Relaxed structures: P63/mmc NiSb(0001) on F-43m GaAs(110)

10 cells of NiSb(0001) on 6 of GaAs(110), with [1-100] along [1-1-2]; the film is strained by +2.1% and +0.0% in the plane and −0.8% along its normal. The learned potential PET-MAD placed the film on the substrate, for up to three pairs of terminations. DFT then relaxed up to 6 Å on each side of the interface, with the rest of the substrate held and the rest of the film rigid, and the same atoms of each slab alone.

The interface (72 As, 72 Ga, 50 Ni and 50 Sb atoms), relaxed in r2SCAN+rVV10:
244
Lattice="3.9949 5.6497 0 -15.9798 11.2994 0 0 0 50.4" pbc="T T F"
As -0.008 1.229 7.675
As -7.998 6.878 7.675
As -4.003 6.878 7.675
As -0.008 6.878 7.675
As -11.993 12.528 7.675
As -7.998 12.528 7.675
Ga -2.005 2.421 8.344
Ga -9.995 8.071 8.344
Ga -6 8.071 8.344
Ga -2.005 8.071 8.344
Ga -13.99 13.72 8.344
Ga -9.995 13.72 8.344
Ga -0.001 0.015 9.828
Ga -7.991 5.665 9.828
Ga -3.996 5.665 9.828
Ga -0.001 5.665 9.828
Ga -11.986 11.314 9.828
Ga -7.991 11.314 9.828
As -5.995 4.246 9.928
As -2 4.246 9.928
As 1.995 4.246 9.928
As -13.985 9.896 9.928
As -9.99 9.896 9.928
As -5.995 9.896 9.928
As -0.001 1.387 11.894
Ga -1.998 2.811 11.926
As -7.991 7.037 11.894
As -3.996 7.037 11.894
As -0.001 7.037 11.894
Ga -9.988 8.46 11.926
Ga -5.992 8.46 11.926
Ga -1.998 8.46 11.926
As -11.986 12.687 11.894
As -7.991 12.687 11.894
Ga -13.982 14.11 11.926
Ga -9.988 14.11 11.926
Ga 0 0 13.908
As -5.992 4.237 13.908
As -1.997 4.237 13.908
As 1.998 4.237 13.908
Ga -7.99 5.65 13.908
Ga -3.995 5.65 13.908
Ga 0 5.65 13.908
As -13.982 9.887 13.908
As -9.987 9.887 13.908
As -5.992 9.887 13.908
Ga -11.985 11.299 13.908
Ga -7.99 11.299 13.908
As 0 1.412 15.905
Ga -1.998 2.825 15.905
Ga 1.998 2.825 15.905
As -7.99 7.062 15.905
As -3.995 7.062 15.905
As 0 7.062 15.905
Ga -9.987 8.475 15.905
Ga -5.992 8.475 15.905
Ga -1.997 8.475 15.905
As -11.985 12.712 15.905
As -7.99 12.712 15.905
Ga -9.987 14.124 15.905
Ga 0 0 17.902
As -5.992 4.237 17.902
As -1.997 4.237 17.902
As 1.998 4.237 17.902
Ga -7.99 5.65 17.902
Ga -3.995 5.65 17.902
Ga 0 5.65 17.902
As -13.982 9.887 17.902
As -9.987 9.887 17.902
As -5.992 9.887 17.902
Ga -11.985 11.299 17.902
Ga -7.99 11.299 17.902
As 0 1.412 19.9
Ga -1.998 2.825 19.9
Ga 1.998 2.825 19.9
As -7.99 7.062 19.9
As -3.995 7.062 19.9
As 0 7.062 19.9
Ga -9.987 8.475 19.9
Ga -5.992 8.475 19.9
Ga -1.997 8.475 19.9
As -11.985 12.712 19.9
As -7.99 12.712 19.9
Ga -9.987 14.124 19.9
Ga 0 0 21.898
As -5.992 4.237 21.898
As -1.997 4.237 21.898
As 1.998 4.237 21.898
Ga -7.99 5.65 21.898
Ga -3.995 5.65 21.898
Ga 0 5.65 21.898
As -13.982 9.887 21.898
As -9.987 9.887 21.898
As -5.992 9.887 21.898
Ga -11.985 11.299 21.898
Ga -7.99 11.299 21.898
As 0 1.412 23.895
Ga -1.998 2.825 23.895
Ga 1.998 2.825 23.895
As -7.99 7.062 23.895
As -3.995 7.062 23.895
As 0 7.062 23.895
Ga -9.987 8.475 23.895
Ga -5.992 8.475 23.895
Ga -1.997 8.475 23.895
As -11.985 12.712 23.895
As -7.99 12.712 23.895
Ga -9.987 14.124 23.895
As -5.985 4.314 25.838
As -1.982 4.27 25.838
Ga -7.982 11.238 25.822
As 1.976 4.254 25.869
Ga -3.97 5.706 25.919
Ga 0 5.667 25.873
As -6.016 9.809 25.925
As -13.972 9.884 25.928
As -9.979 9.851 25.935
Ga -11.964 11.289 25.936
Ga -4.055 11.272 25.877
Ga -11.972 16.921 25.883
Ga -1.892 2.798 27.749
As -7.98 12.718 27.713
As 0.059 7.176 27.784
Ga -1.934 8.579 27.808
Ga -14.009 14.056 27.768
As 0.002 1.27 27.939
As -8.074 6.942 27.924
As -3.941 7.147 27.914
Ga -6.068 8.364 27.941
Ga -9.943 14.123 27.942
Ga -10.02 8.48 28.006
As -11.979 12.73 27.97
As -1.741 4.322 29.591
Ga -3.982 11.061 29.848
Ga -8.192 11.49 29.768
Ga -3.728 5.679 29.867
Ga 0.071 5.944 29.86
As -6.685 9.51 30.019
As -1.893 9.779 29.971
As 1.993 3.621 30.124
As -10.041 9.867 30.059
Ga -0.113 0.281 30.289
Ga -12.602 12.482 30.387
As -9.553 14.622 30.378
Ni -11.781 14.948 31.318
Ni -11.975 10.431 31.404
Ni 1.274 1.833 31.515
Ni 1.729 5.523 31.451
Ni -5.346 6.018 31.523
Ni -8.523 8.68 31.475
Ni -1.76 8.1 31.575
Ni -5.228 10.251 31.608
Ni -8.468 12.896 31.627
Ni -2.313 4.055 31.732
Sb -4.121 8.098 32.434
Sb -1.248 1.968 32.494
Sb -0.847 5.952 32.601
Sb -7.696 6.481 32.555
Sb -10.707 12.626 32.598
Sb -7.428 10.611 32.749
Sb -14.157 10.924 32.657
Sb -10.767 8.659 32.755
Sb -4.482 4.134 32.892
Sb 2.275 3.635 33.026
Ni 0.91 1.749 34.01
Ni 1.343 5.795 33.98
Ni -5.436 6.304 33.988
Ni -1.877 7.952 34.043
Ni -8.577 8.567 34.023
Ni -5.012 10.322 33.997
Ni -11.813 10.774 33.978
Ni -11.398 14.726 33.989
Ni -2.179 4.038 34.086
Ni -8.317 12.549 34.066
Sb -6.319 8.403 35.19
Sb -2.778 10.083 35.237
Sb 0.035 3.862 35.3
Sb 3.627 5.568 35.255
Sb -3.171 6.131 35.25
Sb 0.438 7.802 35.268
Sb -9.569 10.639 35.266
Sb -5.953 12.342 35.266
Sb -12.74 12.851 35.264
Sb -9.166 14.602 35.258
Ni 0.945 1.758 36.529
Ni -2.251 4.018 36.529
Ni 1.345 5.713 36.529
Ni -5.447 6.278 36.529
Ni -1.851 7.973 36.529
Ni -8.643 8.537 36.529
Ni -5.047 10.232 36.529
Ni -11.839 10.797 36.529
Ni -8.243 12.492 36.529
Ni -11.439 14.752 36.529
Sb -1.325 1.937 37.794
Sb 2.27 3.632 37.794
Sb -4.521 4.197 37.794
Sb -0.926 5.891 37.794
Sb -7.717 6.456 37.794
Sb -4.122 8.151 37.794
Sb -10.913 8.716 37.794
Sb -7.318 10.411 37.794
Sb -14.109 10.976 37.794
Sb -10.514 12.671 37.794
Ni 0.949 1.762 39.026
Ni -2.247 4.022 39.026
Ni 1.348 5.717 39.026
Ni -5.443 6.282 39.026
Ni -1.848 7.977 39.026
Ni -8.639 8.542 39.026
Ni -5.044 10.237 39.026
Ni -11.835 10.802 39.026
Ni -8.24 12.497 39.026
Ni -11.436 14.756 39.026
Sb 0.023 3.841 40.372
Sb 3.618 5.536 40.372
Sb -3.173 6.101 40.372
Sb 0.422 7.796 40.372
Sb -6.369 8.361 40.372
Sb -2.774 10.056 40.372
Sb -9.565 10.621 40.372
Sb -5.97 12.316 40.372
Sb -12.761 12.881 40.372
Sb -9.166 14.576 40.372
Ni 0.943 1.753 41.55
Ni -2.253 4.013 41.55
Ni 1.342 5.708 41.55
Ni -5.449 6.273 41.55
Ni -1.853 7.968 41.55
Ni -8.645 8.533 41.55
Ni -5.05 10.228 41.55
Ni -11.841 10.793 41.55
Ni -8.245 12.488 41.55
Ni -11.441 14.748 41.55
Sb -1.329 1.93 42.741
Sb 2.267 3.625 42.741
Sb -4.525 4.19 42.741
Sb -0.929 5.885 42.741
Sb -7.721 6.45 42.741
Sb -4.125 8.145 42.741
Sb -10.917 8.71 42.741
Sb -7.321 10.405 42.741
Sb -14.113 10.97 42.741
Sb -10.517 12.665 42.741

The strained slab of P63/mmc NiSb(0001) alone (50 Ni and 50 Sb atoms), relaxed in r2SCAN+rVV10:
100
Lattice="3.9949 5.6497 0 -15.9798 11.2994 0 0 0 25.6" pbc="T T F"
Ni 0.977 1.793 7.222
Ni -2.218 4.052 7.222
Ni 1.376 5.747 7.222
Ni -5.415 6.312 7.222
Ni -1.819 8.008 7.222
Ni -8.61 8.571 7.222
Ni -5.016 10.266 7.222
Ni -11.806 10.831 7.222
Ni -8.211 12.527 7.222
Ni -11.407 14.786 7.222
Sb -1.302 1.958 8.141
Sb 2.294 3.653 8.141
Sb -4.497 4.219 8.14
Sb -0.903 5.913 8.141
Sb -7.694 6.478 8.141
Sb -4.098 8.173 8.141
Sb -10.889 8.738 8.141
Sb -7.295 10.433 8.141
Sb -14.086 10.998 8.14
Sb -10.49 12.693 8.141
Ni 0.959 1.764 9.656
Ni -2.237 4.024 9.656
Ni 1.359 5.719 9.656
Ni -5.433 6.284 9.656
Ni -1.837 7.979 9.656
Ni -8.629 8.544 9.656
Ni -5.033 10.239 9.656
Ni -11.825 10.804 9.656
Ni -8.229 12.499 9.656
Ni -11.425 14.759 9.656
Sb 0.038 3.852 10.822
Sb 3.634 5.547 10.823
Sb -3.158 6.112 10.823
Sb 0.438 7.807 10.823
Sb -6.354 8.372 10.822
Sb -2.758 10.066 10.823
Sb -9.55 10.632 10.823
Sb -5.954 12.326 10.823
Sb -12.745 12.892 10.823
Sb -9.15 14.586 10.822
Ni 0.957 1.762 12.127
Ni -2.239 4.022 12.127
Ni 1.357 5.717 12.127
Ni -5.435 6.282 12.127
Ni -1.839 7.977 12.127
Ni -8.631 8.542 12.127
Ni -5.035 10.237 12.127
Ni -11.826 10.802 12.127
Ni -8.231 12.496 12.127
Ni -11.427 14.756 12.127
Sb -1.313 1.941 13.392
Sb 2.282 3.636 13.392
Sb -4.509 4.201 13.392
Sb -0.914 5.896 13.392
Sb -7.705 6.461 13.392
Sb -4.11 8.155 13.392
Sb -10.901 8.72 13.392
Sb -7.306 10.415 13.392
Sb -14.097 10.98 13.392
Sb -10.502 12.675 13.392
Ni 0.961 1.766 14.623
Ni -2.235 4.026 14.623
Ni 1.36 5.721 14.623
Ni -5.431 6.286 14.623
Ni -1.836 7.981 14.623
Ni -8.627 8.546 14.623
Ni -5.032 10.241 14.623
Ni -11.823 10.806 14.623
Ni -8.227 12.501 14.623
Ni -11.423 14.761 14.623
Sb 0.035 3.845 15.97
Sb 3.63 5.541 15.97
Sb -3.161 6.105 15.97
Sb 0.434 7.8 15.97
Sb -6.357 8.365 15.97
Sb -2.762 10.06 15.97
Sb -9.553 10.625 15.97
Sb -5.958 12.32 15.97
Sb -12.749 12.885 15.97
Sb -9.153 14.58 15.97
Ni 0.955 1.758 17.147
Ni -2.241 4.017 17.147
Ni 1.355 5.712 17.147
Ni -5.437 6.277 17.147
Ni -1.841 7.972 17.147
Ni -8.633 8.537 17.147
Ni -5.037 10.232 17.147
Ni -11.829 10.797 17.147
Ni -8.233 12.492 17.147
Ni -11.429 14.752 17.147
Sb -1.317 1.934 18.339
Sb 2.279 3.629 18.339
Sb -4.513 4.194 18.339
Sb -0.917 5.889 18.339
Sb -7.708 6.454 18.339
Sb -4.113 8.149 18.339
Sb -10.905 8.714 18.339
Sb -7.309 10.409 18.339
Sb -14.1 10.974 18.339
Sb -10.505 12.669 18.339

The interface (72 As, 72 Ga, 50 Ni and 50 Sb atoms), relaxed in r2SCAN+rVV10:
244
Lattice="3.9949 5.6497 0 -15.9798 11.2994 0 0 0 50.4" pbc="T T F"
As -0.008 1.229 7.357
As -7.998 6.878 7.357
As -4.003 6.878 7.357
As -0.008 6.878 7.357
As -11.993 12.528 7.357
As -7.998 12.528 7.357
Ga -2.005 2.421 8.026
Ga -9.995 8.071 8.026
Ga -6 8.071 8.026
Ga -2.005 8.071 8.026
Ga -13.99 13.72 8.026
Ga -9.995 13.72 8.026
Ga -0.001 0.015 9.51
Ga -7.991 5.665 9.51
Ga -3.996 5.665 9.51
Ga -0.001 5.665 9.51
Ga -11.986 11.314 9.51
Ga -7.991 11.314 9.51
As -5.995 4.246 9.61
As -2 4.246 9.61
As 1.995 4.246 9.61
As -13.985 9.896 9.61
As -9.99 9.896 9.61
As -5.995 9.896 9.61
As -0.001 1.387 11.576
Ga -1.998 2.811 11.607
As -7.991 7.037 11.576
As -3.996 7.037 11.576
As -0.001 7.037 11.576
Ga -9.988 8.46 11.607
Ga -5.992 8.46 11.607
Ga -1.998 8.46 11.607
As -11.986 12.687 11.576
As -7.991 12.687 11.576
Ga -13.982 14.11 11.607
Ga -9.988 14.11 11.607
Ga 0 0 13.589
As -5.992 4.237 13.589
As -1.997 4.237 13.589
As 1.998 4.237 13.589
Ga -7.99 5.65 13.589
Ga -3.995 5.65 13.589
Ga 0 5.65 13.589
As -13.982 9.887 13.589
As -9.987 9.887 13.589
As -5.992 9.887 13.589
Ga -11.985 11.299 13.589
Ga -7.99 11.299 13.589
As 0 1.412 15.587
Ga -1.998 2.825 15.587
Ga 1.998 2.825 15.587
As -7.99 7.062 15.587
As -3.995 7.062 15.587
As 0 7.062 15.587
Ga -9.987 8.475 15.587
Ga -5.992 8.475 15.587
Ga -1.997 8.475 15.587
As -11.985 12.712 15.587
As -7.99 12.712 15.587
Ga -9.987 14.124 15.587
Ga 0 0 17.584
As -5.992 4.237 17.584
As -1.997 4.237 17.584
As 1.998 4.237 17.584
Ga -7.99 5.65 17.584
Ga -3.995 5.65 17.584
Ga 0 5.65 17.584
As -13.982 9.887 17.584
As -9.987 9.887 17.584
As -5.992 9.887 17.584
Ga -11.985 11.299 17.584
Ga -7.99 11.299 17.584
As 0 1.412 19.582
Ga -1.998 2.825 19.582
Ga 1.998 2.825 19.582
As -7.99 7.062 19.582
As -3.995 7.062 19.582
As 0 7.062 19.582
Ga -9.987 8.475 19.582
Ga -5.992 8.475 19.582
Ga -1.997 8.475 19.582
As -11.985 12.712 19.582
As -7.99 12.712 19.582
Ga -9.987 14.124 19.582
Ga 0 0 21.579
As -5.992 4.237 21.579
As -1.997 4.237 21.579
As 1.998 4.237 21.579
Ga -7.99 5.65 21.579
Ga -3.995 5.65 21.579
Ga 0 5.65 21.579
As -13.982 9.887 21.579
As -9.987 9.887 21.579
As -5.992 9.887 21.579
Ga -11.985 11.299 21.579
Ga -7.99 11.299 21.579
As 0 1.412 23.577
Ga -1.998 2.825 23.577
Ga 1.998 2.825 23.577
As -7.99 7.062 23.577
As -3.995 7.062 23.577
As 0 7.062 23.577
Ga -9.987 8.475 23.577
Ga -5.992 8.475 23.577
Ga -1.997 8.475 23.577
As -11.985 12.712 23.577
As -7.99 12.712 23.577
Ga -9.987 14.124 23.577
As -10.033 15.551 25.513
Ga -0.022 0.024 25.561
As -2.04 4.249 25.58
As 2.013 4.226 25.563
Ga 0.001 5.612 25.569
Ga -7.945 5.653 25.567
Ga -4.036 5.676 25.639
As -1.996 9.842 25.592
As -9.991 9.866 25.567
As -5.975 9.93 25.585
Ga -12.003 11.26 25.551
Ga -8.005 11.293 25.565
As -0.002 1.507 27.5
Ga -2.065 2.789 27.542
As -7.902 7.122 27.527
Ga -2.011 8.349 27.54
Ga -9.977 8.386 27.512
As -8.076 12.777 27.497
Ga -13.91 14.101 27.546
Ga -10.105 14.144 27.472
As -0.004 6.965 27.599
Ga -5.957 8.584 27.621
As -11.992 12.596 27.572
As -4.073 7.052 27.726
Ga -12.111 10.953 29.413
Ga -15.929 11.364 29.426
As -2.12 4.302 29.464
Ga 0.079 5.406 29.507
Ga -7.776 5.712 29.494
As -1.962 9.708 29.521
As -9.947 9.752 29.507
As -6.005 10.272 29.512
Ga -8.195 11.491 29.545
As -10.164 15.33 29.544
As 2.144 4.119 29.572
Ga -4.121 5.757 29.904
Sb 0.203 1.703 31.838
Sb -6.573 6.491 31.819
Sb -2.531 8.233 31.769
Sb -8.942 12.589 31.949
Sb -2.868 3.964 32.018
Sb -9.482 8.695 31.998
Sb -12.274 14.786 31.99
Sb 0.568 5.854 32.082
Sb -5.839 10.256 32.14
Sb -12.493 11.028 32.077
Ni -4.079 6.2 32.36
Ni -3.52 10.157 33.14
Ni -0.669 3.866 33.178
Ni 2.852 5.625 33.197
Ni -0.371 7.93 33.156
Ni -7.212 8.484 33.197
Ni -10.257 10.761 33.244
Ni -6.711 12.428 33.163
Ni -13.585 12.983 33.202
Ni -9.841 14.704 33.154
Sb 1.564 3.75 34.428
Sb -5.26 4.358 34.367
Sb -1.639 6.033 34.381
Sb -4.818 8.225 34.351
Sb -14.86 11.099 34.382
Sb -11.253 12.836 34.422
Sb -2.028 2.053 34.467
Sb -8.427 6.59 34.474
Sb -11.611 8.864 34.456
Sb -8.045 10.578 34.48
Ni -3.915 6.174 35.575
Ni -0.732 3.952 35.705
Ni 2.855 5.603 35.73
Ni -0.324 7.877 35.696
Ni -7.093 8.443 35.704
Ni -3.54 10.126 35.683
Ni -10.327 10.729 35.74
Ni -6.716 12.407 35.71
Ni -13.523 12.941 35.723
Ni -9.918 14.669 35.701
Sb 0.187 1.837 36.957
Sb -3.009 4.097 36.957
Sb 0.587 5.792 36.957
Sb -6.205 6.357 36.957
Sb -2.609 8.052 36.957
Sb -9.401 8.617 36.957
Sb -5.805 10.312 36.957
Sb -12.597 10.877 36.957
Sb -9.001 12.572 36.957
Sb -12.197 14.831 36.957
Ni -0.737 3.919 38.222
Ni 2.858 5.614 38.222
Ni -3.933 6.179 38.222
Ni -0.338 7.874 38.222
Ni -7.129 8.439 38.222
Ni -3.534 10.133 38.222
Ni -10.325 10.698 38.222
Ni -6.73 12.393 38.222
Ni -13.521 12.958 38.222
Ni -9.926 14.653 38.222
Sb -2.061 2.047 39.493
Sb 1.534 3.742 39.493
Sb -5.257 4.307 39.493
Sb -1.662 6.002 39.493
Sb -8.453 6.567 39.493
Sb -4.858 8.261 39.493
Sb -11.649 8.826 39.493
Sb -8.054 10.521 39.493
Sb -14.845 11.086 39.493
Sb -11.25 12.781 39.493
Ni -0.741 3.913 40.698
Ni 2.854 5.608 40.698
Ni -3.937 6.173 40.698
Ni -0.342 7.868 40.698
Ni -7.133 8.433 40.698
Ni -3.538 10.127 40.698
Ni -10.329 10.693 40.698
Ni -6.734 12.387 40.698
Ni -13.525 12.952 40.698
Ni -9.93 14.647 40.698
Sb 0.188 1.842 42.164
Sb -3.008 4.102 42.164
Sb 0.588 5.797 42.164
Sb -6.204 6.362 42.164
Sb -2.608 8.057 42.164
Sb -9.4 8.622 42.164
Sb -5.804 10.317 42.164
Sb -12.595 10.882 42.164
Sb -9 12.577 42.164
Sb -12.196 14.837 42.164
Ni -0.731 3.932 43.086
Ni 2.864 5.627 43.086
Ni -3.927 6.192 43.086
Ni -0.332 7.887 43.086
Ni -7.123 8.452 43.086
Ni -3.528 10.147 43.086
Ni -10.319 10.712 43.086
Ni -6.724 12.407 43.086
Ni -13.515 12.972 43.086
Ni -9.92 14.666 43.086

The strained slab of P63/mmc NiSb(0001) alone (50 Ni and 50 Sb atoms), relaxed in r2SCAN+rVV10:
100
Lattice="3.9949 5.6497 0 -15.9798 11.2994 0 0 0 25.6" pbc="T T F"
Sb 0.175 1.839 7.187
Sb -3.021 4.098 7.187
Sb 0.575 5.793 7.187
Sb -6.216 6.358 7.187
Sb -2.621 8.053 7.187
Sb -9.412 8.618 7.187
Sb -5.817 10.313 7.187
Sb -12.608 10.878 7.187
Sb -9.013 12.573 7.187
Sb -12.209 14.833 7.187
Ni -0.742 3.931 8.457
Ni 2.854 5.626 8.457
Ni -3.938 6.191 8.457
Ni -0.342 7.886 8.457
Ni -7.134 8.451 8.457
Ni -3.538 10.146 8.457
Ni -10.33 10.711 8.457
Ni -6.734 12.406 8.457
Ni -13.526 12.971 8.457
Ni -9.93 14.666 8.457
Sb -2.061 2.066 9.593
Sb 1.535 3.761 9.593
Sb -5.257 4.326 9.593
Sb -1.661 6.021 9.593
Sb -8.453 6.586 9.593
Sb -4.857 8.28 9.593
Sb -11.649 8.846 9.593
Sb -8.053 10.54 9.593
Sb -14.845 11.105 9.593
Sb -11.249 12.8 9.593
Ni -0.751 3.919 10.995
Ni 2.845 5.614 10.995
Ni -3.947 6.179 10.995
Ni -0.351 7.874 10.995
Ni -7.143 8.439 10.995
Ni -3.547 10.134 10.995
Ni -10.339 10.699 10.995
Ni -6.743 12.394 10.995
Ni -13.534 12.959 10.995
Ni -9.939 14.654 10.995
Sb 0.168 1.829 12.207
Sb -3.027 4.089 12.207
Sb 0.568 5.784 12.207
Sb -6.223 6.349 12.207
Sb -2.628 8.044 12.207
Sb -9.419 8.609 12.207
Sb -5.824 10.304 12.207
Sb -12.615 10.869 12.207
Sb -9.02 12.564 12.207
Sb -12.216 14.823 12.207
Ni -0.756 3.911 13.473
Ni 2.839 5.606 13.473
Ni -3.952 6.171 13.473
Ni -0.357 7.866 13.473
Ni -7.148 8.431 13.473
Ni -3.553 10.126 13.473
Ni -10.344 10.691 13.473
Ni -6.749 12.386 13.473
Ni -13.54 12.95 13.473
Ni -9.945 14.645 13.473
Sb -2.08 2.039 14.744
Sb 1.515 3.734 14.744
Sb -5.276 4.299 14.744
Sb -1.681 5.994 14.744
Sb -8.472 6.559 14.744
Sb -4.877 8.254 14.744
Sb -11.668 8.819 14.744
Sb -8.073 10.514 14.744
Sb -14.864 11.079 14.744
Sb -11.269 12.774 14.744
Ni -0.76 3.905 15.949
Ni 2.835 5.6 15.949
Ni -3.956 6.165 15.949
Ni -0.361 7.86 15.949
Ni -7.152 8.425 15.949
Ni -3.557 10.12 15.949
Ni -10.348 10.685 15.949
Ni -6.753 12.38 15.949
Ni -13.544 12.944 15.949
Ni -9.949 14.639 15.949
Sb 0.17 1.835 17.415
Sb -3.026 4.095 17.415
Sb 0.569 5.789 17.415
Sb -6.222 6.354 17.415
Sb -2.627 8.049 17.415
Sb -9.418 8.614 17.415
Sb -5.823 10.309 17.415
Sb -12.614 10.874 17.415
Sb -9.019 12.569 17.415
Sb -12.215 14.829 17.415
Ni -0.75 3.924 18.337
Ni 2.845 5.619 18.337
Ni -3.946 6.184 18.337
Ni -0.351 7.879 18.337
Ni -7.142 8.444 18.337
Ni -3.547 10.139 18.337
Ni -10.338 10.704 18.337
Ni -6.742 12.399 18.337
Ni -13.534 12.964 18.337
Ni -9.938 14.659 18.337
